Ca2Co5Ge4 (C2/m)

Ca2Co5Ge4 was modelled from Ba2Co5Ge4 (C2/m; itself a constructed crystal) by replacing Ba by Ca.

Method
Structure relaxed by PBEsol in the program Quantum ESPRESSO. Relaxed separately: the machine-learned potential PET-OMat-S.

Computing times, on virtual CPUs of a shared Intel Xeon server
Method | k-points | One run
PBEsol (Quantum ESPRESSO) | 9×9×4 | 14 min on 16 CPUs
PET-OMat-S | n/a | under 1 s on 1 CPU
PBEsol+DMFT (w2dynamics) | 10×10×10 | not given
One run is the wall time to compute the 11-atom cell from scratch, at fixed geometry with those k-points, plus any analysis of its bands, orbitals and charges, which differs between methods. DMFT's k-points and times are for primitive cells, which can have fewer atoms, and one run covers its bands and all the iterations of its loop.

The density of states is a broadened average over interpolated bands, and can be 20% or more from the value at the Fermi level itself. The spins were started parallel, and another order may lie lower.

Properties
Formation energy (eV/atom): PBEsol gives −0.377, PET-OMat-S gives −0.344
Spin moment per atom (μB): PBEsol gives 0.07
Volume per atom (Å³): PBEsol gives 15.72, PET-OMat-S gives 16.46
Bulk modulus (GPa): PET-OMat-S gives 85
Density of states within 0.4 eV of E_F (states/eV per atom): PBEsol gives 0.81

It has no band gap in PBEsol, and the states at the Fermi level are mainly Co d. Dynamical mean-field theory (PBEsol+DMFT in w2dynamics; U = 7.3 eV and J = 0.88 eV on Co d) describes the paramagnet at 600 K. Such results depend on U and J. The paramagnet is a Fermi liquid. It has a mass enhancement of 1.5 and no large unscreened d moment.

Stability
At 0 K, PET-OMat-S finds no imaginary vibration in a supercell of 44 atoms.

Structure
The crystal is monoclinic (C2/m). Its primitive cell in fractional coordinates:
a, b, c = 6.24, 6.24, 8.458 Å; α, β, γ = 116.5°, 116.5°, 36.49°
Co 0 0 0
Co 0.1639 0.1639 0.9189
Co 0.8361 0.8361 0.0811
Co 0.481 0.481 0.7811
Co 0.519 0.519 0.2189
Ge 0.0254 0.0254 0.3522
Ge 0.9746 0.9746 0.6478
Ge 0.3577 0.3577 0.9277
Ge 0.6423 0.6423 0.0723
Ca 0.3065 0.3065 0.3461
Ca 0.6935 0.6935 0.6539